Relaxed structures from a DFT study of these cases:
- a Si dangling bond (backed by three O) with added F near the interface of SiO2 on Si(001) (model 3)
- a Si dangling bond (backed by three O) near the interface of SiO2 on Si(001) (model 3)

They can include metastable forms and reference structures, such as a clean host or a free molecule. Learned potentials proposed many of the starting structures, and made any amorphous part.

A periodic cell (FH6O69Si133, charge -1), relaxed in r2SCAN:
209
Lattice="10.8886 0 0 0 10.8886 0 0.5359 0.1607 30.0152" pbc="T T T"
O 2.776 8.155 0.144
O 8.307 2.667 0.248
Si 4.368 4.09 0.621
Si 1.614 7.047 0.552
Si 3.893 9.277 0.613
Si 1.25 1.234 0.703
Si 7.23 1.534 0.767
Si 9.426 3.737 0.829
Si 7.417 7.341 0.772
Si 9.106 9.05 0.762
Si 2.78 5.381 1.835
Si 5.543 8.178 1.938
Si 5.646 2.743 2.041
Si 8.294 5.478 1.955
Si 0.068 8.155 1.955
Si 2.799 10.884 1.965
Si 8.273 10.812 2.098
Si 10.904 2.567 2.181
Si 4.202 1.354 3.316
Si 1.46 4.05 3.311
Si 4.184 6.73 3.252
Si 1.425 9.525 3.337
Si 6.955 4.131 3.389
Si 9.685 6.75 3.366
Si 6.807 9.536 3.404
Si 9.604 1.225 3.526
Si 2.826 8.122 4.631
Si 2.832 2.71 4.683
Si 0.137 5.399 4.728
Si 5.53 5.441 4.711
Si 8.254 8.136 4.679
Si 8.267 2.709 4.753
Si 0.121 10.806 4.815
Si 5.505 10.904 4.76
Si 1.479 1.347 6.082
Si 6.889 1.367 6.106
Si 9.655 4.048 6.093
Si 4.184 4.068 6.068
Si 1.492 6.785 6.059
Si 6.903 6.796 6.073
Si 4.147 9.492 6.057
Si 9.602 9.462 6.107
Si 5.539 2.727 7.45
Si 2.839 5.434 7.44
Si 8.274 5.42 7.422
Si 10.995 8.117 7.432
Si 5.536 8.163 7.429
Si 2.815 10.862 7.436
Si 8.262 10.875 7.445
Si 11.005 2.692 7.457
Si 9.628 1.34 8.822
Si 4.175 1.353 8.779
Si 1.481 4.06 8.8
Si 6.92 4.075 8.806
Si 4.196 6.799 8.815
Si 9.643 6.762 8.79
Si 1.446 9.503 8.793
Si 6.886 9.529 8.803
Si 8.266 8.136 10.114
Si 5.523 10.915 10.15
Si 2.849 2.711 10.164
Si 8.266 2.714 10.186
Si 5.574 5.44 10.169
Si 11.004 5.406 10.152
Si 2.818 8.168 10.167
Si 10.994 10.859 10.171
Si 1.494 1.338 11.511
Si 6.852 1.384 11.542
Si 4.223 4.075 11.531
Si 9.653 4.073 11.54
Si 1.478 6.759 11.512
Si 6.939 6.802 11.527
Si 9.6 9.483 11.487
Si 4.167 9.573 11.517
Si 10.942 8.082 12.824
Si 5.56 8.214 12.811
Si 8.19 10.83 12.805
Si 11.038 2.696 12.854
Si 2.891 5.443 12.885
Si 8.301 5.444 12.914
Si 2.831 10.914 12.944
Si 5.54 2.765 12.984
Si 9.574 1.304 14.059
Si 1.415 9.426 14.128
Si 1.545 4.046 14.216
Si 4.265 6.886 14.203
Si 6.945 4.157 14.34
Si 9.64 6.792 14.32
Si 6.864 9.516 14.259
Si 4.181 1.4 14.382
Si 10.865 10.749 15.378
Si 8.358 2.674 15.521
Si 2.807 8.174 15.525
Si 11.088 5.396 15.565
Si 8.243 8.187 15.645
Si 5.754 5.766 15.655
Si 5.562 10.898 15.684
Si 3.026 2.97 15.754
O 1.041 0.895 16.078
Si 10.086 3.667 16.757
Si 7.253 1.152 16.925
Si 4.207 4.626 16.856
Si 1.777 6.554 16.877
Si 3.992 9.624 16.911
Si 9.39 9.756 16.899
Si 0.785 2.025 17.214
O 2.307 2.609 17.243
Si 6.904 7.133 17.277
O 2.998 5.6 17.417
O 8.331 10.904 17.428
H 3.07 10.561 17.612
O 5.017 4.005 18.121
H 9.691 4.051 18.123
O 6.755 2.004 18.224
O 1.047 7.191 18.179
O 9.981 8.993 18.223
Si 5.383 8.549 18.417
O 11.099 1.243 18.506
Si 6.31 3.415 18.882
O 7.555 4.464 18.904
O 9.544 6.457 18.997
Si 10.614 7.685 18.957
Si 7.969 6.029 19.175
O 6.006 9.836 19.25
O 4.799 7.527 19.569
Si 10.871 1.292 20.108
O 5.829 3.143 20.377
O 11.104 8.162 20.417
O 9.299 1.224 20.532
O 0.619 2.682 20.591
O 4.658 0.815 20.705
Si 5.657 10.437 20.728
O 0.699 10.84 20.68
O 7.683 6.302 20.758
O 3.203 2.986 20.859
Si 4.654 2.371 21.174
Si 4.571 7.699 21.178
Si 10.973 9.489 21.341
O 1.576 5.018 21.357
O 7.037 10.921 21.394
Si 1.76 3.395 21.485
O 3.039 7.3 21.491
O 4.912 9.246 21.545
O 9.377 9.711 21.546
Si 8.608 0.244 21.646
O 5.526 6.744 22.05
Si 7.002 6.107 22.238
Si 2.288 6.12 22.311
O 6.896 4.542 22.647
O 5.041 2.575 22.719
O 0.88 9.267 22.717
O 1.531 2.829 22.973
O 8.828 0.844 23.117
O 3.409 5.282 23.118
O 1.255 6.762 23.366
O 7.762 6.906 23.412
Si 6.106 3.463 23.58
H 1.934 3.236 23.749
Si 0.654 8.173 23.892
O 9.968 8.044 24.096
O 7.076 2.39 24.251
Si 8.063 1.158 24.509
O 5.232 4.278 24.667
Si 3.846 5.086 24.657
Si 8.689 7.279 24.71
O 7.167 10.75 24.933
O 1.374 8.655 25.237
O 2.643 4.187 25.276
O 4.009 6.528 25.351
O 9.171 6.025 25.55
O 9.211 1.506 25.584
O 7.945 8.346 25.69
O 5.415 8.78 25.724
F 7.745 4.219 25.928
Si 6.861 9.509 25.933
H 2.806 10.613 25.936
O 0.775 2.533 26.136
Si 4.516 7.62 26.437
Si 2.129 9.416 26.447
Si 1.979 3.511 26.593
Si 10.156 2.198 26.701
Si 8.841 5.055 26.878
O 3.22 8.37 27.056
O 3.13 2.618 27.298
O 9.597 3.588 27.253
O 6.885 10.143 27.435
O 5.304 4.151 27.451
O 1.544 4.704 27.572
O 5.341 6.821 27.577
O 1.069 9.856 27.589
O 5.362 1.434 27.752
O 10.05 5.946 27.807
O 10.333 1.075 27.873
O 7.617 5.503 27.925
Si 4.564 2.821 28.002
Si 6.039 5.452 28.12
Si 6.118 0.204 28.491
Si 11.369 5.464 28.538
Si 10.996 10.679 28.588
O 1.353 6.668 29.249
O 9.88 9.67 29.204
O 5.05 10.173 29.303
H 7.674 7.299 29.352
O 7.185 0.871 29.503
O 4.374 3.088 29.598
H 2.309 2.319 29.711
O 11.005 4.409 29.724
O 5.731 5.346 29.734
O 0.923 0.259 29.909

A periodic cell (FH6O69Si133, charge -1), relaxed in r2SCAN:
209
Lattice="10.8886 0 0 0 10.8886 0 0.5359 0.1607 30.0152" pbc="T T T"
O 8.343 2.68 0.244
O 2.844 8.146 0.151
Si 4.433 4.034 0.545
Si 1.69 7.037 0.552
Si 3.955 9.271 0.623
Si 1.274 1.208 0.682
Si 7.282 1.518 0.729
Si 7.459 7.31 0.748
Si 9.154 9.023 0.717
Si 9.463 3.74 0.827
Si 2.863 5.356 1.797
Si 0.11 8.136 1.933
Si 5.598 8.163 1.934
Si 5.689 2.715 2.011
Si 8.33 5.468 1.966
Si 2.837 10.878 1.953
Si 8.326 10.793 2.058
Si 0.071 2.571 2.158
Si 4.232 6.717 3.24
Si 4.237 1.349 3.303
Si 1.516 4.053 3.288
Si 1.46 9.517 3.32
Si 6.977 4.117 3.375
Si 9.726 6.749 3.362
Si 6.862 9.534 3.387
Si 9.645 1.224 3.493
Si 2.863 8.116 4.615
Si 2.872 2.71 4.673
Si 8.302 2.701 4.734
Si 0.184 5.398 4.715
Si 5.567 5.434 4.708
Si 8.297 8.139 4.676
Si 5.546 10.899 4.743
Si 0.156 10.808 4.797
Si 4.183 9.492 6.044
Si 1.511 1.35 6.072
Si 6.923 1.368 6.096
Si 9.689 4.048 6.077
Si 4.215 4.072 6.067
Si 1.527 6.79 6.054
Si 6.938 6.799 6.066
Si 9.639 9.472 6.103
Si 5.573 2.732 7.445
Si 2.87 5.44 7.44
Si 8.31 5.424 7.414
Si 0.14 8.127 7.429
Si 5.568 8.168 7.425
Si 2.849 10.867 7.427
Si 8.294 10.882 7.444
Si 0.147 2.697 7.452
Si 4.203 1.365 8.775
Si 9.654 1.352 8.824
Si 1.506 4.072 8.8
Si 6.948 4.087 8.804
Si 4.223 6.812 8.817
Si 9.67 6.774 8.787
Si 1.477 9.515 8.794
Si 6.913 9.54 8.802
Si 8.293 8.15 10.116
Si 2.876 2.725 10.164
Si 8.291 2.73 10.189
Si 11.029 5.422 10.155
Si 5.6 5.454 10.172
Si 2.844 8.182 10.174
Si 5.549 10.93 10.151
Si 11.022 10.874 10.175
Si 1.517 1.36 11.518
Si 6.872 1.404 11.548
Si 4.241 4.096 11.539
Si 9.673 4.095 11.546
Si 1.497 6.778 11.523
Si 6.959 6.824 11.534
Si 9.625 9.498 11.494
Si 4.187 9.596 11.522
Si 10.964 8.103 12.845
Si 5.578 8.241 12.819
Si 8.215 10.853 12.809
Si 11.061 2.723 12.862
Si 2.905 5.462 12.901
Si 8.321 5.468 12.923
Si 5.556 2.788 12.995
Si 2.852 10.938 12.955
Si 9.599 1.33 14.065
Si 1.553 4.073 14.244
Si 4.271 6.921 14.212
Si 1.434 9.457 14.15
Si 6.96 4.186 14.348
Si 9.654 6.813 14.341
Si 6.881 9.55 14.265
Si 4.188 1.433 14.401
Si 10.875 10.775 15.398
Si 8.381 2.703 15.52
Si 11.098 5.421 15.606
Si 2.825 8.209 15.556
Si 5.753 5.796 15.657
Si 8.248 8.216 15.655
Si 5.582 10.937 15.693
Si 3.013 2.986 15.794
O 1.031 0.907 16.145
Si 10.091 3.683 16.793
Si 7.275 1.196 16.931
Si 4.203 4.659 16.863
Si 1.783 6.597 16.919
Si 4.013 9.677 16.933
Si 9.394 9.783 16.911
Si 0.776 2.029 17.291
O 2.298 2.627 17.286
Si 6.889 7.182 17.278
O 3.006 5.635 17.444
O 8.342 10.938 17.437
H 3.084 10.626 17.607
O 5.04 4.051 18.114
H 9.646 4.077 18.141
O 6.799 2.069 18.225
O 1.065 7.237 18.232
O 9.995 9.032 18.235
Si 5.399 8.621 18.456
O 11.092 1.242 18.587
Si 6.326 3.469 18.889
O 7.55 4.537 18.968
O 9.547 6.496 18.99
Si 10.614 7.728 18.988
Si 7.963 6.111 19.166
O 6.044 9.886 19.311
O 4.783 7.605 19.597
Si 10.815 1.302 20.19
O 5.801 3.175 20.363
O 11.041 8.197 20.471
O 9.242 1.249 20.614
O 0.557 2.71 20.635
O 4.62 0.877 20.673
O 7.655 6.494 20.725
O 3.149 3.04 20.781
Si 5.638 10.515 20.768
O 0.616 10.851 20.808
Si 4.592 2.43 21.124
Si 4.523 7.804 21.198
O 1.548 5.058 21.349
Si 10.861 9.492 21.437
O 6.974 0.129 21.509
Si 1.728 3.433 21.477
O 3.005 7.35 21.498
O 4.816 9.358 21.555
O 9.26 9.72 21.603
Si 8.558 0.293 21.764
O 5.522 6.928 22.104
Si 6.981 6.247 22.193
Si 2.269 6.151 22.306
O 6.796 4.664 22.455
O 4.94 2.679 22.682
O 0.679 9.225 22.851
O 1.567 2.855 22.963
O 3.408 5.316 23.094
O 8.87 0.875 23.221
Si 6.014 3.637 23.422
O 1.254 6.75 23.393
O 7.792 6.88 23.438
H 1.975 3.24 23.747
F 7.071 2.683 24.045
Si 0.631 8.11 24.022
O 10.005 7.785 24.413
O 5.281 4.439 24.611
Si 3.827 5.14 24.643
Si 8.867 0.588 24.835
Si 8.66 7.014 24.817
O 7.706 10.31 24.983
O 2.694 4.17 25.266
O 3.946 6.576 25.346
O 1.453 8.58 25.307
O 10.357 0.417 25.444
O 8.939 5.551 25.452
O 5.544 8.715 25.699
O 8.587 1.863 25.815
H 2.838 10.616 25.897
O 7.941 7.914 25.966
Si 7.047 9.271 26.027
O 0.783 2.528 26.051
Si 4.58 7.611 26.421
Si 10.146 1.931 26.495
Si 1.986 3.441 26.55
Si 2.195 9.432 26.469
Si 9.117 4.981 26.981
O 9.704 3.515 27.136
O 3.35 8.429 27.08
O 3.142 2.533 27.245
O 5.335 4.034 27.351
O 5.434 6.71 27.482
O 6.963 10.03 27.468
O 1.633 4.645 27.576
O 5.379 1.333 27.704
O 7.67 5.211 27.713
O 10.206 5.992 27.721
O 1.185 9.864 27.655
O 10.371 1.11 27.935
Si 4.579 2.721 27.939
Si 6.099 5.318 28.006
Si 0.614 5.453 28.525
Si 6.187 11.038 28.464
Si 11.03 10.686 28.576
O 1.467 6.658 29.219
O 9.924 9.627 29.16
H 7.703 7.209 29.335
O 5.132 10.144 29.32
O 7.237 0.88 29.453
O 4.411 3.035 29.534
O 5.839 5.237 29.627
H 2.326 2.261 29.656
O 10.991 4.468 29.699
O 0.904 0.224 29.961

A periodic cell (FH6O69Si133, charge -1), relaxed in r2SCAN:
209
Lattice="10.8886 0 0 0 10.8886 0 0.5359 0.1607 30.0152" pbc="T T T"
O 2.844 8.22 0.142
O 8.312 2.735 0.261
Si 4.475 4.125 0.608
Si 1.685 7.125 0.571
Si 3.958 9.354 0.594
Si 1.295 1.349 0.656
Si 9.183 9.164 0.705
Si 7.282 1.562 0.788
Si 9.414 3.819 0.831
Si 7.485 7.438 0.757
Si 2.859 5.43 1.806
Si 2.83 0.076 1.925
Si 0.116 8.235 1.938
Si 5.6 8.255 1.928
Si 8.315 5.561 1.969
Si 0.056 2.659 2.147
Si 5.701 2.781 2.061
Si 8.348 10.87 2.114
Si 4.241 6.792 3.236
Si 4.229 1.407 3.31
Si 1.51 4.121 3.29
Si 1.475 9.599 3.317
Si 6.991 4.192 3.401
Si 9.729 6.828 3.357
Si 6.863 9.599 3.404
Si 9.666 1.309 3.517
Si 2.867 8.181 4.612
Si 2.862 2.766 4.674
Si 0.179 5.464 4.712
Si 5.561 5.497 4.714
Si 8.293 8.194 4.683
Si 5.539 0.069 4.752
Si 8.31 2.769 4.754
Si 0.168 10.872 4.805
Si 1.529 6.846 6.047
Si 4.184 9.541 6.05
Si 1.517 1.402 6.084
Si 6.922 1.422 6.098
Si 4.21 4.121 6.065
Si 9.697 4.108 6.088
Si 6.939 6.848 6.073
Si 9.641 9.525 6.098
Si 5.564 2.773 7.444
Si 2.861 5.482 7.436
Si 8.304 5.465 7.42
Si 0.135 8.168 7.424
Si 5.563 8.207 7.428
Si 2.847 10.906 7.432
Si 8.288 10.923 7.44
Si 0.145 2.74 7.456
Si 4.202 1.396 8.778
Si 9.65 1.384 8.82
Si 1.505 4.106 8.8
Si 6.944 4.117 8.803
Si 4.219 6.841 8.813
Si 9.668 6.809 8.787
Si 1.472 9.547 8.791
Si 6.911 9.572 8.8
Si 8.282 8.172 10.113
Si 5.542 0.061 10.15
Si 2.865 2.746 10.163
Si 8.281 2.749 10.185
Si 11.019 5.443 10.152
Si 5.589 5.473 10.167
Si 2.834 8.203 10.167
Si 11.01 10.894 10.169
Si 1.505 1.373 11.512
Si 6.869 1.414 11.545
Si 4.236 4.105 11.532
Si 9.665 4.105 11.54
Si 1.49 6.791 11.514
Si 6.952 6.833 11.526
Si 9.614 9.514 11.489
Si 4.179 9.606 11.516
Si 10.945 8.104 12.829
Si 5.564 8.237 12.81
Si 8.202 10.856 12.812
Si 11.038 2.719 12.859
Si 2.892 5.463 12.887
Si 8.306 5.466 12.916
Si 2.834 10.939 12.944
Si 5.547 2.786 12.985
Si 9.58 1.326 14.079
Si 1.411 9.454 14.13
Si 1.541 4.066 14.222
Si 4.262 6.907 14.199
Si 6.951 4.171 14.342
Si 9.642 6.807 14.328
Si 6.869 9.535 14.256
Si 4.182 1.421 14.383
Si 10.858 10.757 15.4
Si 8.351 2.686 15.543
Si 2.795 8.189 15.518
Si 11.078 5.398 15.584
Si 5.74 5.768 15.643
Si 8.231 8.194 15.648
Si 5.559 10.91 15.678
Si 3.01 2.978 15.76
O 1.032 0.88 16.134
Si 10.086 3.659 16.787
Si 7.235 1.157 16.94
Si 4.187 4.638 16.851
Si 1.763 6.574 16.882
Si 3.987 9.634 16.897
Si 9.372 9.756 16.913
Si 0.787 2.015 17.268
O 2.304 2.617 17.255
Si 6.885 7.121 17.261
O 2.987 5.621 17.413
O 8.321 10.913 17.439
H 3.076 10.569 17.613
O 4.983 4.007 18.117
H 9.68 4.05 18.148
O 6.705 1.986 18.241
O 1.037 7.213 18.188
O 9.956 8.991 18.239
Si 5.348 8.521 18.396
O 11.141 1.242 18.581
Si 6.251 3.396 18.899
O 7.509 4.434 18.913
O 9.524 6.427 18.935
Si 10.582 7.667 18.956
Si 7.951 5.998 19.136
O 5.969 9.788 19.256
O 4.719 7.489 19.513
Si 10.851 1.216 20.176
O 5.73 3.129 20.383
O 11.019 8.097 20.446
O 9.263 1.12 20.536
O 0.574 2.582 20.747
O 7.693 6.292 20.718
Si 5.615 10.359 20.746
O 0.654 10.744 20.741
O 4.647 0.758 20.751
O 3.165 2.858 21.106
Si 4.507 7.617 21.128
Si 4.658 2.299 21.267
Si 10.913 9.401 21.406
O 7 10.813 21.413
O 1.529 4.894 21.491
O 2.99 7.18 21.461
O 4.844 9.159 21.526
Si 8.557 0.186 21.682
Si 1.705 3.274 21.68
O 9.33 9.65 21.657
O 5.492 6.65 21.951
Si 6.98 6.069 22.173
Si 2.307 6.013 22.366
O 6.944 4.512 22.624
O 5.208 2.461 22.773
O 0.798 9.138 22.785
O 8.729 0.872 23.117
O 3.484 5.226 23.133
O 1.582 2.765 23.192
O 7.695 6.931 23.335
O 1.344 6.679 23.467
Si 6.19 3.448 23.612
H 0.77 2.859 23.726
Si 0.655 8.047 23.974
O 9.996 7.747 24.219
O 7.193 2.512 24.443
Si 8.019 1.121 24.557
F 10.214 2.951 24.736
O 5.323 4.301 24.674
Si 3.924 5.102 24.677
Si 8.569 7.195 24.678
O 7.016 10.742 24.851
O 4.143 6.58 25.291
O 1.33 8.608 25.306
O 2.757 4.33 25.444
O 8.727 5.8 25.485
O 7.917 8.338 25.626
O 9.078 1.156 25.75
O 5.396 8.835 25.797
Si 6.856 9.53 25.912
H 2.883 10.518 25.884
Si 10.176 2.28 26.338
O 0.941 2.566 26.353
Si 4.543 7.624 26.453
Si 2.144 9.394 26.468
Si 2.146 3.524 26.693
Si 9.056 5.165 26.944
O 9.38 3.594 26.988
O 3.209 8.302 27.082
O 3.333 2.604 27.293
O 5.51 4.14 27.43
O 7.005 10.131 27.422
O 10.337 5.997 27.555
O 5.427 6.812 27.561
O 1.116 9.946 27.582
O 10.373 1.24 27.747
O 5.563 1.45 27.729
O 1.777 4.672 27.784
O 7.741 5.468 27.86
Si 4.752 2.819 27.988
Si 6.154 5.468 28.111
Si 6.253 0.197 28.481
Si 0.644 5.517 28.54
Si 11.009 10.874 28.483
O 9.927 9.833 29.169
O 1.398 6.759 29.27
H 7.724 7.361 29.344
O 5.133 10.196 29.266
O 7.276 0.838 29.551
O 4.544 3.106 29.58
O 10.856 4.56 29.645
H 2.419 2.481 29.743
O 5.871 5.369 29.723
O 0.959 0.434 29.819

A periodic cell (FH6O69Si133, charge -1), relaxed in HSE06:
209
Lattice="10.8886 0 0 0 10.8886 0 0.5359 0.1607 30.0152" pbc="T T T"
O 2.833 8.213 0.192
O 8.33 2.718 0.271
Si 4.495 4.135 0.61
Si 1.661 7.143 0.64
Si 3.959 9.33 0.643
Si 1.309 1.303 0.663
Si 7.282 1.559 0.791
Si 9.442 3.799 0.829
Si 7.497 7.412 0.807
Si 9.192 9.133 0.769
Si 2.87 5.432 1.815
Si 2.828 0.048 1.964
Si 8.341 5.535 1.99
Si 0.12 8.24 2.023
Si 5.606 8.232 1.962
Si 0.074 2.632 2.146
Si 5.701 2.775 2.068
Si 8.339 10.864 2.126
Si 4.234 1.398 3.324
Si 1.523 4.104 3.291
Si 4.241 6.78 3.262
Si 6.999 4.178 3.411
Si 9.731 6.806 3.395
Si 1.481 9.6 3.377
Si 6.865 9.588 3.422
Si 9.669 1.3 3.523
Si 2.874 8.169 4.641
Si 2.868 2.757 4.684
Si 0.193 5.441 4.725
Si 5.569 5.485 4.725
Si 8.292 8.182 4.7
Si 5.542 0.06 4.764
Si 8.315 2.758 4.762
Si 0.164 10.877 4.833
Si 1.52 1.404 6.1
Si 6.928 1.412 6.104
Si 4.217 4.112 6.072
Si 9.703 4.096 6.096
Si 1.534 6.829 6.061
Si 6.938 6.839 6.086
Si 4.191 9.534 6.065
Si 9.641 9.516 6.111
Si 5.57 2.764 7.446
Si 2.868 5.472 7.444
Si 8.31 5.457 7.422
Si 0.138 8.158 7.427
Si 5.567 8.2 7.438
Si 2.85 10.9 7.439
Si 8.289 10.914 7.447
Si 0.147 2.736 7.469
Si 4.208 1.39 8.778
Si 9.652 1.376 8.823
Si 1.509 4.102 8.805
Si 6.948 4.109 8.8
Si 4.22 6.835 8.818
Si 9.67 6.803 8.787
Si 1.474 9.539 8.789
Si 6.914 9.566 8.805
Si 5.546 0.056 10.15
Si 8.286 8.166 10.11
Si 2.87 2.74 10.157
Si 8.281 2.741 10.183
Si 11.022 5.443 10.151
Si 5.594 5.466 10.16
Si 2.833 8.197 10.165
Si 11.013 10.887 10.164
Si 1.51 1.366 11.499
Si 6.872 1.409 11.545
Si 4.239 4.102 11.521
Si 9.665 4.103 11.528
Si 1.489 6.79 11.514
Si 6.952 6.828 11.516
Si 9.619 9.509 11.481
Si 4.179 9.603 11.507
Si 11.044 2.718 12.835
Si 10.947 8.108 12.827
Si 5.561 8.231 12.793
Si 8.211 10.849 12.803
Si 2.898 5.46 12.874
Si 8.305 5.463 12.899
Si 2.836 10.935 12.932
Si 5.543 2.783 12.974
Si 9.597 1.326 14.058
Si 1.417 9.459 14.127
Si 1.541 4.062 14.198
Si 4.258 6.907 14.187
Si 6.867 9.526 14.233
Si 6.946 4.172 14.319
Si 9.635 6.804 14.309
Si 4.175 1.419 14.369
Si 10.851 10.751 15.392
Si 8.355 2.686 15.499
Si 11.082 5.401 15.546
Si 2.798 8.189 15.514
Si 5.73 5.762 15.625
Si 8.204 8.171 15.629
Si 5.561 10.904 15.646
Si 2.99 2.97 15.747
O 0.992 0.832 16.212
Si 10.079 3.669 16.738
Si 4.175 4.629 16.827
Si 7.243 1.154 16.886
Si 1.755 6.568 16.867
Si 3.998 9.639 16.882
Si 9.35 9.734 16.87
O 2.276 2.616 17.232
Si 0.758 2.027 17.279
Si 6.863 7.11 17.252
O 2.978 5.612 17.387
O 8.319 10.908 17.388
H 3.087 10.584 17.582
O 4.993 4.005 18.08
H 9.668 4.092 18.086
O 6.716 1.996 18.174
O 1.011 7.189 18.17
O 9.952 8.979 18.189
Si 5.345 8.524 18.391
O 11.09 1.358 18.636
Si 6.274 3.399 18.843
O 7.527 4.435 18.856
Si 10.568 7.673 18.937
O 9.5 6.444 18.95
Si 7.934 5.997 19.13
O 5.997 9.768 19.252
O 4.693 7.51 19.507
Si 10.815 1.252 20.225
O 5.783 3.128 20.332
O 11.003 8.127 20.418
O 4.653 0.779 20.647
O 9.239 1.156 20.627
O 7.641 6.248 20.71
Si 5.609 10.374 20.717
O 0.624 10.76 20.717
O 0.549 2.579 20.864
O 3.181 2.914 20.889
Si 4.475 7.662 21.118
Si 4.649 2.318 21.151
Si 10.894 9.42 21.389
O 6.977 10.814 21.425
O 1.539 4.884 21.497
O 2.97 7.191 21.45
O 4.78 9.213 21.49
Si 1.785 3.272 21.636
Si 8.529 0.185 21.74
O 9.315 9.66 21.657
O 5.483 6.748 21.965
Si 6.94 6.101 22.179
Si 2.283 6.033 22.359
O 5.104 2.479 22.68
O 6.803 4.566 22.667
O 0.796 9.165 22.76
O 1.898 2.72 23.132
O 8.676 0.8 23.207
O 3.449 5.273 23.158
O 7.731 6.941 23.308
O 1.281 6.697 23.422
Si 6.055 3.436 23.578
H 1.144 2.542 23.713
Si 0.655 8.084 23.956
O 9.995 7.839 24.241
O 7.095 2.5 24.336
Si 7.897 1.123 24.603
O 5.153 4.156 24.7
Si 3.831 5.07 24.704
Si 8.572 7.248 24.663
F 10.817 2.019 24.862
O 6.882 10.754 24.883
O 4.192 6.511 25.322
O 1.395 8.608 25.269
O 2.592 4.414 25.476
O 8.759 5.867 25.475
O 7.886 8.379 25.594
O 5.365 8.792 25.839
O 8.831 1.282 25.863
Si 6.8 9.531 25.931
H 2.935 10.455 26.011
Si 10.196 2.158 26.398
Si 4.57 7.545 26.489
Si 2.185 9.296 26.505
O 9.308 3.56 26.702
O 0.775 2.929 26.826
Si 2.131 3.697 26.848
Si 9.101 5.13 26.881
O 3.213 8.174 27.111
O 3.339 2.708 27.274
O 6.96 10.114 27.445
O 5.612 4.089 27.452
O 10.42 5.885 27.511
O 10.437 1.002 27.608
O 5.492 6.758 27.576
O 1.151 9.76 27.65
O 5.48 1.411 27.766
O 7.825 5.436 27.859
Si 4.755 2.829 27.996
O 2.014 4.894 27.956
Si 6.239 5.424 28.124
Si 6.226 0.187 28.508
Si 11.057 10.731 28.494
Si 0.686 5.543 28.595
O 9.954 9.761 29.225
O 5.143 10.181 29.331
O 1.25 6.835 29.404
H 7.757 7.344 29.388
O 7.266 0.859 29.544
O 4.531 3.138 29.58
O 10.885 4.515 29.631
O 5.947 5.336 29.736
O 0.975 0.416 29.79
H 2.476 2.424 29.771
